Relaxed structures: Cmcm Fe3Al2Si4(001) on P63/mmc Ru(0001)

4 cells of Fe3Al2Si4(001) on 14 of Ru(0001), with [100] along [5-4-10]; the film is strained by +2.2% and −1.4% in the plane and +0.2% along its normal. The learned potential PET-MAD placed the film on the substrate, for up to three pairs of terminations. DFT then relaxed up to 6 Å on each side of the interface, with the rest of the substrate held and the rest of the film rigid, and the same atoms of each slab alone.

The interface (24 Al, 36 Fe, 84 Ru and 48 Si atoms), relaxed in r2SCAN+rVV10:
192
Lattice="-1.3496 7.0126 0 -12.1462 -2.3375 0 0 0 40.32" pbc="T T F"
Ru -12.145 -0.78 7.193
Ru -9.446 -0.78 7.193
Ru -6.747 -0.78 7.193
Ru -10.796 1.557 7.193
Ru -8.097 1.557 7.193
Ru -5.397 1.557 7.193
Ru -2.698 1.557 7.193
Ru -12.145 3.895 7.193
Ru -9.446 3.895 7.193
Ru -6.747 3.895 7.193
Ru -4.048 3.895 7.193
Ru -1.349 3.895 7.193
Ru -5.397 6.232 7.193
Ru -2.698 6.232 7.193
Ru -10.796 -1.558 9.245
Ru -8.097 -1.558 9.245
Ru -12.146 0.78 9.245
Ru -9.447 0.78 9.245
Ru -6.748 0.78 9.245
Ru -4.049 0.78 9.245
Ru -1.349 0.78 9.245
Ru -10.796 3.117 9.245
Ru -8.097 3.117 9.245
Ru -5.398 3.117 9.245
Ru -2.699 3.117 9.245
Ru -6.748 5.455 9.245
Ru -4.049 5.455 9.245
Ru -1.349 5.455 9.245
Ru -12.147 -0.78 11.397
Ru -9.448 -0.78 11.397
Ru -6.749 -0.78 11.397
Ru -10.797 1.557 11.397
Ru -8.098 1.557 11.397
Ru -5.399 1.557 11.397
Ru -2.7 1.557 11.397
Ru -12.147 3.895 11.397
Ru -9.448 3.895 11.397
Ru -6.749 3.895 11.397
Ru -4.049 3.895 11.397
Ru -1.35 3.895 11.397
Ru -5.399 6.232 11.397
Ru -2.7 6.232 11.397
Ru -8.105 -1.551 13.536
Ru -12.14 0.791 13.531
Ru -6.758 0.781 13.521
Ru -4.047 0.793 13.525
Ru -1.342 0.809 13.54
Ru -10.799 3.111 13.542
Ru -8.107 3.095 13.53
Ru -5.39 3.125 13.501
Ru -2.685 3.126 13.537
Ru -6.762 5.448 13.517
Ru -1.351 5.449 13.536
Ru -4.045 5.478 13.51
Ru -10.804 -1.55 13.557
Ru -9.448 0.768 13.553
Ru -4.068 -0.774 15.61
Ru -5.411 1.547 15.62
Ru -12.173 3.905 15.649
Ru -9.425 3.901 15.615
Ru -6.754 3.858 15.585
Ru -4.005 3.936 15.593
Ru -2.692 6.298 15.596
Ru -9.464 -0.812 15.686
Ru -6.746 -0.754 15.659
Ru -12.141 -0.738 15.728
Ru -10.763 1.539 15.691
Ru -8.088 1.52 15.708
Ru -2.713 1.589 15.651
Ru -1.366 3.893 15.672
Ru -5.349 3.113 17.578
Ru -4.041 5.537 17.632
Ru -4.112 0.75 17.747
Ru -10.722 3.138 17.677
Ru -9.37 5.398 17.733
Ru -6.781 5.381 17.653
Ru -1.454 5.467 17.704
Ru -1.415 0.831 17.843
Ru -12.146 0.941 17.804
Ru -8.092 3.084 17.812
Ru -10.816 -1.622 17.91
Ru -9.371 0.717 17.882
Ru -6.691 0.769 17.903
Ru -2.779 3.202 17.974
Si -5.016 -0.556 19.598
Si -12.177 -0.474 19.574
Si -6.431 2.875 19.564
Si -12.218 3.345 19.57
Si -4.288 4.437 19.62
Si -9.278 -1.146 19.651
Si -3.041 1.506 19.7
Si -9.912 2.103 19.683
Al -2.586 6.536 20.003
Al -8.495 4.38 20.129
Al -1.953 3.706 20.327
Al -7.815 0.735 20.369
Fe -5.363 1.233 20.72
Fe -11.064 -1.83 20.849
Fe -11.781 1.516 20.818
Fe -6.113 4.66 20.865
Fe -8.611 -1.31 21.917
Si -3.843 -0.396 21.941
Si -10.966 3.661 21.929
Fe -3.54 5.051 21.894
Si -6.268 -0.811 21.953
Si -10.301 0.158 22.032
Fe -2.925 1.633 21.99
Si -0.553 2.005 22.045
Fe -9.313 2.185 21.954
Si -6.981 2.655 22.039
Si -4.611 3.091 22.029
Si -1.186 5.535 22.005
Fe -11.091 -1.827 23.239
Fe -5.37 1.119 23.203
Fe -11.776 1.724 23.237
Fe -6.038 4.643 23.247
Al -1.487 0.03 23.307
Al -7.882 0.628 23.346
Al -8.553 4.175 23.32
Al -2.144 3.558 23.35
Si -9.049 -1.414 24.308
Si -3.31 1.515 24.314
Si -9.715 2.109 24.305
Si -3.992 5.019 24.304
Si -4.636 -0.549 24.621
Si -11.049 0.032 24.615
Si -5.315 2.951 24.621
Si -11.713 3.534 24.643
Al -0.091 0.329 25.554
Al -6.501 0.914 25.554
Al -0.766 3.836 25.554
Al -7.176 4.42 25.554
Fe -2.588 -0.169 25.705
Fe -8.999 0.415 25.705
Fe -3.263 3.337 25.705
Fe -9.674 3.921 25.705
Si -9.758 -1.549 26.945
Fe -5.09 -0.633 26.95
Fe -11.501 -0.049 26.95
Si -4.022 1.373 26.945
Si -10.433 1.958 26.945
Fe -5.765 2.873 26.95
Fe -12.176 3.458 26.95
Si -4.697 4.88 26.945
Si -7.424 -1.08 26.953
Si -1.688 1.841 26.953
Si -8.099 2.426 26.953
Si -2.363 5.348 26.953
Fe -2.591 -0.167 28.196
Fe -9.001 0.418 28.196
Fe -3.265 3.34 28.196
Fe -9.676 3.924 28.196
Al -0.086 0.33 28.348
Al -6.497 0.914 28.348
Al -0.761 3.836 28.348
Al -7.171 4.421 28.348
Si -4.662 -0.558 29.285
Si -11.073 0.026 29.285
Si -5.337 2.948 29.285
Si -11.747 3.533 29.285
Si -9.065 -1.409 29.602
Si -3.33 1.513 29.602
Si -9.74 2.097 29.602
Si -4.004 5.019 29.602
Al -1.455 0.055 30.5
Al -7.866 0.639 30.5
Al -2.13 3.561 30.5
Al -8.54 4.146 30.5
Fe -11.103 -1.799 30.649
Fe -5.367 1.123 30.649
Fe -11.777 1.707 30.649
Fe -6.042 4.629 30.649
Fe -8.635 -1.325 31.864
Fe -2.9 1.597 31.864
Fe -9.31 2.181 31.864
Fe -3.574 5.103 31.864
Si -6.28 -0.871 31.976
Si -0.545 2.051 31.976
Si -6.955 2.635 31.976
Si -1.219 5.557 31.976
Si -3.899 -0.413 32.236
Si -10.309 0.171 32.236
Si -4.574 3.093 32.236
Si -10.984 3.678 32.236
Fe -11.225 -1.823 33.024
Fe -5.489 1.099 33.024
Fe -11.899 1.684 33.024
Fe -6.164 4.605 33.024
Al -1.493 0.05 33.236
Al -7.903 0.634 33.236
Al -2.168 3.556 33.236
Al -8.578 4.141 33.236

The strained slab of Cmcm Fe3Al2Si4(001) alone (24 Al, 36 Fe and 48 Si atoms), relaxed in r2SCAN+rVV10:
108
Lattice="-1.3496 7.0126 0 -12.1462 -2.3375 0 0 0 26.88" pbc="T T F"
Si -4.802 -0.418 6.54
Si -11.211 0.167 6.537
Si -5.484 3.088 6.546
Si -11.899 3.671 6.549
Si -8.94 -1.214 6.617
Si -3.204 1.708 6.617
Si -9.615 2.292 6.617
Si -3.88 5.214 6.617
Al -1.219 0.271 7.489
Al -7.63 0.856 7.489
Al -1.894 3.779 7.488
Al -8.304 4.362 7.487
Fe -10.905 -1.59 7.799
Fe -5.169 1.328 7.798
Fe -11.579 1.912 7.799
Fe -5.845 4.837 7.799
Fe -8.45 -1.121 9.009
Si -6.095 -0.667 9.018
Si -3.726 -0.211 8.995
Si -12.505 -0.082 9.017
Si -10.136 0.374 8.995
Fe -2.714 1.802 9.009
Fe -9.124 2.387 9.009
Si -6.769 2.84 9.02
Si -4.401 3.296 8.995
Si -13.18 3.424 9.022
Si -10.812 3.88 8.994
Fe -3.388 5.308 9.009
Fe -10.917 -1.593 10.258
Fe -5.181 1.33 10.258
Fe -11.591 1.914 10.258
Fe -5.856 4.836 10.258
Al -1.285 0.258 10.41
Al -7.696 0.841 10.409
Al -1.96 3.763 10.41
Al -8.37 4.348 10.41
Si -8.861 -1.202 11.36
Si -3.126 1.72 11.36
Si -9.536 2.305 11.36
Si -3.8 5.227 11.359
Si -4.454 -0.348 11.659
Si -10.864 0.237 11.659
Si -5.128 3.158 11.659
Si -11.539 3.743 11.659
Al -12.054 -1.803 12.598
Al -6.319 1.119 12.598
Al -12.729 1.703 12.598
Al -6.993 4.625 12.598
Fe -2.406 0.035 12.749
Fe -8.816 0.62 12.749
Fe -3.08 3.542 12.749
Fe -9.491 4.126 12.749
Si -9.575 -1.344 13.989
Si -7.241 -0.875 13.997
Fe -4.908 -0.428 13.993
Fe -11.318 0.156 13.993
Si -3.839 1.578 13.989
Si -1.506 2.046 13.997
Si -10.25 2.163 13.989
Si -7.916 2.631 13.997
Fe -5.582 3.078 13.993
Fe -11.993 3.663 13.993
Si -4.514 5.085 13.989
Si -2.18 5.553 13.997
Fe -2.408 0.038 15.24
Fe -8.818 0.622 15.24
Fe -3.083 3.544 15.24
Fe -9.493 4.129 15.24
Al -12.049 -1.803 15.392
Al -6.314 1.119 15.392
Al -12.724 1.704 15.392
Al -6.989 4.625 15.392
Si -4.479 -0.353 16.328
Si -10.89 0.231 16.328
Si -5.154 3.153 16.328
Si -11.565 3.737 16.328
Si -8.882 -1.204 16.646
Si -3.147 1.718 16.646
Si -9.557 2.302 16.646
Si -3.822 5.224 16.646
Al -1.272 0.26 17.544
Al -7.683 0.844 17.544
Al -1.947 3.766 17.544
Al -8.357 4.351 17.544
Fe -10.92 -1.594 17.693
Fe -5.184 1.328 17.693
Fe -11.595 1.912 17.693
Fe -5.859 4.834 17.693
Fe -8.452 -1.12 18.908
Fe -2.717 1.802 18.908
Fe -9.127 2.386 18.908
Fe -3.392 5.308 18.908
Si -6.098 -0.666 19.02
Si -12.508 -0.082 19.02
Si -6.772 2.84 19.02
Si -13.183 3.424 19.02
Si -3.716 -0.208 19.28
Si -10.127 0.376 19.28
Si -4.391 3.298 19.28
Si -10.801 3.883 19.28
Fe -11.042 -1.618 20.068
Fe -5.306 1.304 20.068
Fe -11.716 1.888 20.068
Fe -5.981 4.81 20.068
Al -1.31 0.255 20.28
Al -7.721 0.839 20.28
Al -1.985 3.761 20.28
Al -8.395 4.346 20.28

The interface (24 Al, 36 Fe, 84 Ru and 48 Si atoms), relaxed in r2SCAN+rVV10:
192
Lattice="-1.3496 7.0126 0 -12.1462 -2.3375 0 0 0 40.32" pbc="T T F"
Ru -12.145 -0.78 6.881
Ru -9.446 -0.78 6.881
Ru -6.747 -0.78 6.881
Ru -10.796 1.557 6.881
Ru -8.097 1.557 6.881
Ru -5.397 1.557 6.881
Ru -2.698 1.557 6.881
Ru -12.145 3.895 6.881
Ru -9.446 3.895 6.881
Ru -6.747 3.895 6.881
Ru -4.048 3.895 6.881
Ru -1.349 3.895 6.881
Ru -5.397 6.232 6.881
Ru -2.698 6.232 6.881
Ru -10.796 -1.558 8.933
Ru -8.097 -1.558 8.933
Ru -12.146 0.78 8.933
Ru -9.447 0.78 8.933
Ru -6.748 0.78 8.933
Ru -4.049 0.78 8.933
Ru -1.349 0.78 8.933
Ru -10.796 3.117 8.933
Ru -8.097 3.117 8.933
Ru -5.398 3.117 8.933
Ru -2.699 3.117 8.933
Ru -6.748 5.455 8.933
Ru -4.049 5.455 8.933
Ru -1.349 5.455 8.933
Ru -12.147 -0.78 11.085
Ru -9.448 -0.78 11.085
Ru -6.749 -0.78 11.085
Ru -10.797 1.557 11.085
Ru -8.098 1.557 11.085
Ru -5.399 1.557 11.085
Ru -2.7 1.557 11.085
Ru -12.147 3.895 11.085
Ru -9.448 3.895 11.085
Ru -6.749 3.895 11.085
Ru -4.049 3.895 11.085
Ru -1.35 3.895 11.085
Ru -5.399 6.232 11.085
Ru -2.7 6.232 11.085
Ru -10.793 -1.553 13.215
Ru -8.098 -1.554 13.221
Ru -12.152 0.799 13.232
Ru -9.453 0.798 13.215
Ru -6.755 0.784 13.216
Ru -4.054 0.783 13.227
Ru -1.356 0.783 13.211
Ru -10.794 3.119 13.22
Ru -8.094 3.126 13.238
Ru -5.401 3.123 13.229
Ru -2.697 3.125 13.21
Ru -6.745 5.459 13.22
Ru -4.062 5.458 13.212
Ru -1.351 5.45 13.22
Ru -6.735 -0.778 15.326
Ru -12.147 -0.749 15.29
Ru -9.433 -0.739 15.299
Ru -8.104 1.588 15.336
Ru -5.397 1.553 15.344
Ru -2.715 1.576 15.319
Ru -12.17 3.889 15.324
Ru -9.431 3.911 15.325
Ru -4.04 3.894 15.328
Ru -2.708 6.222 15.285
Ru -10.806 1.551 15.383
Ru -6.757 3.908 15.36
Ru -1.349 3.9 15.366
Ru -5.388 6.23 15.37
Ru -10.771 -1.534 17.311
Ru -1.336 0.754 17.335
Ru -8.071 -1.543 17.391
Ru -6.829 0.755 17.386
Ru -10.789 3.156 17.407
Ru -5.381 3.155 17.44
Ru -2.721 3.156 17.437
Ru -4.01 5.443 17.422
Ru -9.393 0.768 17.456
Ru -4.022 0.783 17.503
Ru -6.826 5.469 17.452
Ru -1.423 5.488 17.528
Ru -12.177 0.744 17.631
Ru -8.125 3.133 17.607
Si -5.503 1.424 19.2
Si -12.035 2.505 19.236
Si -12.04 -1.332 19.28
Si -2.409 1.663 19.344
Si -6.646 3.69 19.405
Al -10.906 5.027 19.443
Al -5.35 6.211 19.471
Si -9.476 2.902 19.588
Fe -2.907 6.51 19.583
Al -10.448 0.613 19.793
Fe -7.893 1.221 19.812
Al -4.207 3.65 19.818
Fe -1.865 3.908 19.789
Fe -8.477 5.015 19.805
Si -1.192 6.089 21.113
Si -6.244 -0.229 21.161
Fe -11.078 -1.076 21.302
Si -8.689 -0.672 21.339
Fe -5.733 2.017 21.261
Fe -11.86 2.059 21.336
Fe -6.112 4.958 21.291
Si -1.058 2.494 21.383
Si -7.817 3.083 21.446
Si -3.784 5.599 21.469
Al -3.916 0.432 22.39
Fe -1.358 0.424 22.38
Al -10.904 4.151 22.445
Fe -7.786 1.079 22.545
Fe -2.09 4.305 22.517
Fe -8.514 4.952 22.499
Al -10.242 0.88 22.636
Al -4.503 3.535 22.633
Si -11.407 -1.292 23.553
Si -5.798 1.636 23.601
Si -12.142 2.226 23.608
Si -6.368 5.173 23.561
Si -1.371 2.461 23.837
Si -7.791 3.102 23.873
Si -7.045 -0.437 24.011
Si -1.968 6.009 23.975
Al -2.556 0.448 24.848
Al -8.966 1.032 24.848
Al -3.231 3.954 24.848
Al -9.641 4.538 24.848
Fe -5.053 -0.051 25
Fe -11.464 0.533 25
Fe -5.728 3.455 25
Fe -12.139 4.039 25
Si -12.223 -1.43 26.239
Si -9.889 -0.962 26.248
Fe -7.555 -0.515 26.244
Si -6.487 1.491 26.239
Si -4.153 1.96 26.248
Si -12.898 2.076 26.239
Fe -1.82 2.407 26.244
Si -10.564 2.544 26.248
Fe -8.23 2.991 26.244
Si -7.162 4.998 26.239
Si -4.828 5.466 26.248
Fe -2.494 5.913 26.244
Fe -5.055 -0.049 27.491
Fe -11.466 0.536 27.491
Fe -5.73 3.458 27.491
Fe -12.141 4.042 27.491
Al -2.551 0.448 27.643
Al -8.961 1.032 27.643
Al -3.226 3.954 27.643
Al -9.636 4.539 27.643
Si -7.112 -0.436 28.573
Si -1.376 2.486 28.573
Si -7.787 3.07 28.573
Si -2.051 5.992 28.573
Si -11.504 -1.286 28.891
Si -5.769 1.636 28.891
Si -12.179 2.22 28.891
Si -6.443 5.142 28.891
Al -3.912 0.176 29.847
Al -10.323 0.76 29.847
Al -4.587 3.682 29.847
Al -10.998 4.266 29.847
Fe -1.416 0.66 29.939
Fe -7.827 1.244 29.939
Fe -2.091 4.166 29.939
Fe -8.502 4.75 29.939
Fe -11.099 -1.207 31.186
Fe -5.363 1.715 31.186
Fe -11.774 2.299 31.186
Fe -6.038 5.221 31.186
Si -8.77 -0.757 31.334
Si -6.401 -0.303 31.339
Si -3.034 2.165 31.334
Si -0.665 2.619 31.339
Si -9.445 2.749 31.334
Si -7.076 3.204 31.339
Si -3.709 5.671 31.334
Si -1.34 6.126 31.339
Fe -1.477 0.645 32.334
Fe -7.888 1.23 32.334
Fe -2.152 4.151 32.334
Fe -8.562 4.736 32.334
Al -3.937 0.176 32.773
Al -10.348 0.76 32.773
Al -4.612 3.682 32.773
Al -11.022 4.267 32.773
Si -11.72 -1.315 33.457
Si -5.984 1.607 33.457
Si -12.395 2.191 33.457
Si -6.659 5.113 33.457

The strained slab of Cmcm Fe3Al2Si4(001) alone (24 Al, 36 Fe and 48 Si atoms), relaxed in r2SCAN+rVV10:
108
Lattice="-1.3496 7.0126 0 -12.1462 -2.3375 0 0 0 28" pbc="T T F"
Si -11.726 -1.319 6.738
Si -5.992 1.617 6.737
Si -12.406 2.209 6.738
Si -6.669 5.117 6.738
Al -3.893 0.195 7.406
Al -10.305 0.785 7.403
Al -4.569 3.711 7.408
Al -10.977 4.289 7.41
Fe -1.447 0.662 7.923
Fe -7.859 1.257 7.922
Fe -2.125 4.185 7.924
Fe -8.534 4.759 7.925
Si -8.765 -0.736 8.886
Si -6.366 -0.276 8.91
Si -3.03 2.183 8.88
Si -0.638 2.645 8.909
Si -9.438 2.767 8.891
Si -7.035 3.232 8.911
Si -3.702 5.691 8.896
Si -1.292 6.155 8.912
Fe -11.091 -1.177 9.037
Fe -5.354 1.734 9.036
Fe -11.763 2.313 9.038
Fe -6.03 5.245 9.039
Fe -1.395 0.683 10.274
Fe -7.805 1.268 10.274
Fe -2.07 4.19 10.275
Fe -8.481 4.774 10.275
Al -3.897 0.199 10.367
Al -10.306 0.782 10.369
Al -4.573 3.702 10.365
Al -10.985 4.288 10.363
Si -11.487 -1.263 11.342
Si -5.751 1.658 11.342
Si -12.161 2.242 11.342
Si -6.425 5.165 11.343
Si -7.075 -0.409 11.666
Si -1.339 2.513 11.666
Si -7.749 3.097 11.666
Si -2.013 6.019 11.666
Al -2.539 0.471 12.604
Al -8.949 1.056 12.604
Al -3.213 3.978 12.604
Al -9.624 4.562 12.604
Fe -5.036 -0.027 12.755
Fe -11.447 0.557 12.755
Fe -5.711 3.479 12.755
Fe -12.122 4.063 12.755
Si -12.206 -1.407 13.995
Si -9.872 -0.938 14.004
Fe -7.538 -0.491 14
Si -6.47 1.515 13.995
Si -4.136 1.984 14.004
Si -12.88 2.1 13.995
Fe -1.802 2.431 14
Si -10.547 2.568 14.004
Fe -8.213 3.015 14
Si -7.145 5.022 13.995
Si -4.811 5.49 14.004
Fe -2.477 5.937 14
Fe -5.038 -0.025 15.246
Fe -11.449 0.56 15.246
Fe -5.713 3.482 15.246
Fe -12.123 4.066 15.246
Al -2.534 0.472 15.399
Al -8.944 1.056 15.399
Al -3.208 3.978 15.399
Al -9.619 4.563 15.399
Si -7.095 -0.412 16.329
Si -1.359 2.51 16.329
Si -7.77 3.094 16.329
Si -2.034 6.016 16.329
Si -11.487 -1.262 16.647
Si -5.751 1.66 16.647
Si -12.162 2.244 16.647
Si -6.426 5.166 16.647
Al -3.895 0.199 17.603
Al -10.306 0.784 17.603
Al -4.57 3.706 17.603
Al -10.98 4.29 17.603
Fe -1.399 0.683 17.695
Fe -7.809 1.268 17.695
Fe -2.074 4.19 17.695
Fe -8.484 4.774 17.695
Fe -11.082 -1.183 18.942
Fe -5.346 1.739 18.942
Fe -11.756 2.323 18.942
Fe -6.021 5.245 18.942
Si -8.753 -0.733 19.09
Si -6.384 -0.279 19.095
Si -3.017 2.188 19.09
Si -0.648 2.643 19.095
Si -9.427 2.773 19.09
Si -7.059 3.228 19.095
Si -3.692 5.695 19.09
Si -1.323 6.15 19.095
Fe -1.46 0.669 20.089
Fe -7.871 1.253 20.089
Fe -2.135 4.175 20.089
Fe -8.545 4.76 20.089
Al -3.92 0.2 20.529
Al -10.33 0.784 20.529
Al -4.595 3.706 20.529
Al -11.005 4.291 20.529
Si -11.703 -1.291 21.212
Si -5.967 1.631 21.212
Si -12.378 2.215 21.212
Si -6.642 5.137 21.212

The interface (24 Al, 36 Fe, 84 Ru and 48 Si atoms), relaxed in r2SCAN+rVV10:
192
Lattice="-1.3496 7.0126 0 -12.1462 -2.3375 0 0 0 40.32" pbc="T T F"
Ru -12.145 -0.78 7.08
Ru -9.446 -0.78 7.08
Ru -6.747 -0.78 7.08
Ru -10.796 1.557 7.08
Ru -8.097 1.557 7.08
Ru -5.397 1.557 7.08
Ru -2.698 1.557 7.08
Ru -12.145 3.895 7.08
Ru -9.446 3.895 7.08
Ru -6.747 3.895 7.08
Ru -4.048 3.895 7.08
Ru -1.349 3.895 7.08
Ru -5.397 6.232 7.08
Ru -2.698 6.232 7.08
Ru -10.796 -1.558 9.133
Ru -8.097 -1.558 9.133
Ru -12.146 0.78 9.133
Ru -9.447 0.78 9.133
Ru -6.748 0.78 9.133
Ru -4.049 0.78 9.133
Ru -1.349 0.78 9.133
Ru -10.796 3.117 9.133
Ru -8.097 3.117 9.133
Ru -5.398 3.117 9.133
Ru -2.699 3.117 9.133
Ru -6.748 5.455 9.133
Ru -4.049 5.455 9.133
Ru -1.349 5.455 9.133
Ru -12.147 -0.78 11.284
Ru -9.448 -0.78 11.284
Ru -6.749 -0.78 11.284
Ru -10.797 1.557 11.284
Ru -8.098 1.557 11.284
Ru -5.399 1.557 11.284
Ru -2.7 1.557 11.284
Ru -12.147 3.895 11.284
Ru -9.448 3.895 11.284
Ru -6.749 3.895 11.284
Ru -4.049 3.895 11.284
Ru -1.35 3.895 11.284
Ru -5.399 6.232 11.284
Ru -2.7 6.232 11.284
Ru -10.803 -1.557 13.41
Ru -8.103 -1.552 13.402
Ru -12.14 0.778 13.435
Ru -9.443 0.782 13.425
Ru -6.747 0.792 13.43
Ru -4.042 0.777 13.445
Ru -1.355 0.78 13.428
Ru -10.8 3.094 13.411
Ru -8.092 3.101 13.402
Ru -5.385 3.11 13.426
Ru -2.699 3.105 13.421
Ru -1.353 5.447 13.426
Ru -6.734 5.456 13.421
Ru -4.054 5.459 13.43
Ru -9.467 -0.774 15.5
Ru -6.743 -0.782 15.504
Ru -12.117 3.888 15.495
Ru -9.446 3.866 15.458
Ru -6.74 3.882 15.492
Ru -1.354 3.871 15.545
Ru -2.708 6.233 15.523
Ru -12.12 -0.785 15.58
Ru -4.054 -0.761 15.587
Ru -10.785 1.553 15.616
Ru -8.095 1.554 15.599
Ru -5.377 1.551 15.596
Ru -2.695 1.55 15.596
Ru -4.037 3.914 15.551
Ru -9.475 5.413 17.439
Ru -1.285 5.454 17.516
Ru -1.26 0.735 17.612
Ru -8.105 3.205 17.557
Ru -5.406 3.168 17.575
Ru -6.813 5.435 17.601
Ru -10.759 -1.603 17.654
Ru -9.448 0.7 17.738
Ru -12.155 0.819 17.691
Ru -6.678 0.754 17.718
Ru -10.769 3.142 17.692
Ru -2.739 3.131 17.674
Ru -4.065 5.505 17.694
Ru -4.091 0.847 17.768
Al -8.085 1.898 19.609
Al -2.421 4.896 19.608
Al -7.505 -1.328 19.684
Fe -11.585 -0.609 19.681
Fe -5.113 -0.641 19.721
Si -10.673 1.565 19.742
Al -2.022 1.657 19.672
Fe -5.661 2.225 19.731
Fe -12.231 3.262 19.724
Si -5.022 4.481 19.768
Fe -9.632 3.479 20.831
Si -11.298 5.097 20.753
Si -0.304 -0.041 20.9
Fe -9.099 0.2 20.928
Si -7.197 4.034 20.92
Fe -3.968 6.363 20.877
Si -4.17 1.031 20.956
Fe -3.353 3.156 20.959
Si -0.688 3.518 21.021
Si -6.613 0.549 21.128
Fe -11.533 -0.474 22.156
Fe -5.77 2.522 22.185
Fe -12.198 3.186 22.152
Fe -6.468 6.019 22.156
Al -1.875 1.479 22.315
Al -8.288 2.075 22.338
Al -2.517 4.974 22.336
Al -8.987 5.504 22.309
Si -9.486 0.009 23.198
Si -3.73 2.95 23.232
Si -10.162 3.483 23.181
Si -4.406 6.406 23.185
Si -5.033 0.844 23.535
Si -11.469 1.427 23.454
Si -5.711 4.358 23.531
Si -10.764 -2.069 23.558
Al -0.48 1.721 24.471
Al -6.887 2.31 24.481
Al -1.142 5.234 24.483
Al -7.571 5.809 24.464
Fe -2.998 1.238 24.626
Fe -9.428 1.83 24.631
Fe -10.074 5.333 24.629
Fe -3.669 4.766 24.658
Si -3.73 -0.705 25.872
Si -10.14 -0.121 25.872
Si -7.799 0.311 25.881
Fe -5.466 0.762 25.877
Fe -11.877 1.346 25.877
Si -4.404 2.801 25.872
Si -2.064 3.233 25.881
Si -10.815 3.386 25.872
Si -8.474 3.817 25.881
Fe -6.141 4.268 25.877
Fe -12.552 4.852 25.877
Si -2.739 6.739 25.881
Fe -8.708 -1.666 27.123
Fe -2.972 1.256 27.123
Fe -9.382 1.841 27.123
Fe -3.647 4.763 27.123
Al -0.462 1.725 27.276
Al -6.873 2.309 27.276
Al -1.137 5.231 27.276
Al -7.547 5.816 27.276
Si -10.76 -2.07 28.213
Si -5.024 0.852 28.213
Si -11.435 1.436 28.213
Si -5.699 4.358 28.213
Si -3.01 -0.573 28.51
Si -9.421 0.011 28.51
Si -3.685 2.933 28.51
Si -10.095 3.517 28.51
Al -7.571 -1.451 29.458
Al -1.835 1.471 29.458
Al -8.245 2.055 29.458
Al -2.51 4.977 29.458
Fe -5.066 -0.973 29.595
Fe -11.477 -0.389 29.595
Fe -5.741 2.533 29.595
Fe -12.152 3.118 29.595
Si -10.001 -1.922 30.833
Fe -2.585 -0.493 30.838
Fe -8.996 0.091 30.838
Si -4.265 1 30.833
Si -10.676 1.584 30.833
Fe -3.26 3.013 30.838
Fe -9.671 3.598 30.838
Si -4.94 4.506 30.833
Si -0.246 -0.043 30.868
Si -6.656 0.542 30.868
Si -0.921 3.464 30.868
Si -7.331 4.048 30.868
Fe -5.059 -0.971 32.024
Fe -11.47 -0.387 32.024
Fe -5.734 2.535 32.024
Fe -12.145 3.119 32.024
Al -7.546 -1.449 32.376
Al -1.81 1.473 32.376
Al -8.221 2.057 32.376
Al -2.485 4.979 32.376
Si -3.099 -0.595 33.235
Si -9.509 -0.01 33.235
Si -3.774 2.912 33.235
Si -10.184 3.496 33.235
Si -11.1 -2.134 33.277
Si -5.364 0.788 33.277
Si -11.775 1.373 33.277
Si -6.039 4.295 33.277

The strained slab of Cmcm Fe3Al2Si4(001) alone (24 Al, 36 Fe and 48 Si atoms), relaxed in r2SCAN+rVV10:
108
Lattice="-1.3496 7.0126 0 -12.1462 -2.3375 0 0 0 26.88" pbc="T T F"
Al -7.624 -1.259 6.5
Al -1.792 1.163 6.499
Al -8.203 1.814 6.481
Al -2.538 5.109 6.48
Fe -5.249 -0.911 6.93
Fe -11.604 -0.615 6.93
Fe -5.829 2.326 6.884
Fe -12.291 3.176 6.884
Si -1.03 3.389 7.42
Si -7.44 3.971 7.423
Si -4.074 1 7.596
Si -10.833 1.501 7.58
Si -5.097 4.422 7.581
Si -11.154 5.06 7.597
Fe -3.285 3.094 7.893
Fe -9.644 3.408 7.893
Fe -9.045 0.148 7.956
Si -6.646 0.523 8.022
Fe -3.939 6.343 7.955
Si -1.572 6.885 8.022
Fe -11.491 -0.455 9.18
Al -1.878 1.468 9.243
Fe -5.729 2.477 9.166
Fe -12.142 3.072 9.166
Al -8.941 5.44 9.243
Fe -6.434 5.992 9.179
Al -8.218 2.067 9.331
Al -2.459 4.869 9.331
Si -9.415 -0.028 10.234
Si -3.708 2.889 10.222
Si -10.113 3.441 10.222
Si -4.348 6.37 10.234
Si -4.991 0.801 10.558
Si -11.416 1.381 10.564
Si -5.682 4.316 10.565
Si -12.078 4.902 10.558
Al -0.481 1.671 11.455
Al -6.855 2.263 11.495
Al -1.12 5.185 11.496
Al -7.566 5.763 11.455
Fe -2.975 1.201 11.642
Fe -10.059 5.283 11.642
Fe -9.378 1.788 11.665
Fe -3.641 4.7 11.665
Si -10.117 -0.168 12.888
Si -7.776 0.263 12.897
Fe -5.443 0.714 12.893
Fe -11.854 1.298 12.893
Si -4.381 2.754 12.888
Si -2.041 3.185 12.897
Si -10.792 3.338 12.888
Si -8.451 3.77 12.897
Fe -6.118 4.22 12.893
Fe -12.528 4.805 12.893
Si -5.056 6.26 12.888
Si -2.715 6.691 12.897
Fe -2.949 1.209 14.139
Fe -9.359 1.793 14.139
Fe -3.624 4.715 14.139
Fe -10.034 5.3 14.139
Al -0.439 1.677 14.291
Al -6.849 2.262 14.291
Al -1.113 5.184 14.291
Al -7.524 5.768 14.291
Si -5.001 0.804 15.228
Si -11.412 1.388 15.228
Si -5.676 4.31 15.228
Si -12.087 4.895 15.228
Si -9.397 -0.037 15.525
Si -3.662 2.885 15.525
Si -10.072 3.47 15.525
Si -4.337 6.392 15.525
Al -1.812 1.423 16.474
Al -8.222 2.008 16.474
Al -2.487 4.93 16.474
Al -8.897 5.514 16.474
Fe -11.454 -0.436 16.611
Fe -5.718 2.486 16.611
Fe -12.128 3.07 16.611
Fe -6.393 5.992 16.611
Si -4.242 0.952 17.848
Si -10.653 1.537 17.848
Si -4.917 4.459 17.848
Si -11.327 5.043 17.848
Fe -8.973 0.044 17.854
Si -6.633 0.494 17.884
Fe -3.237 2.966 17.854
Si -0.897 3.416 17.884
Fe -9.648 3.55 17.854
Si -7.308 4 17.884
Fe -3.912 6.472 17.854
Si -1.572 6.922 17.884
Fe -11.447 -0.435 19.04
Fe -5.711 2.487 19.04
Fe -12.121 3.072 19.04
Fe -6.386 5.994 19.04
Al -1.787 1.425 19.392
Al -8.198 2.01 19.392
Al -2.462 4.932 19.392
Al -8.872 5.516 19.392
Si -9.486 -0.058 20.25
Si -5.341 0.741 20.293
Si -11.752 1.325 20.293
Si -3.751 2.864 20.25
Si -10.161 3.449 20.25
Si -6.016 4.247 20.293
Si -12.427 4.831 20.293
Si -4.425 6.37 20.25
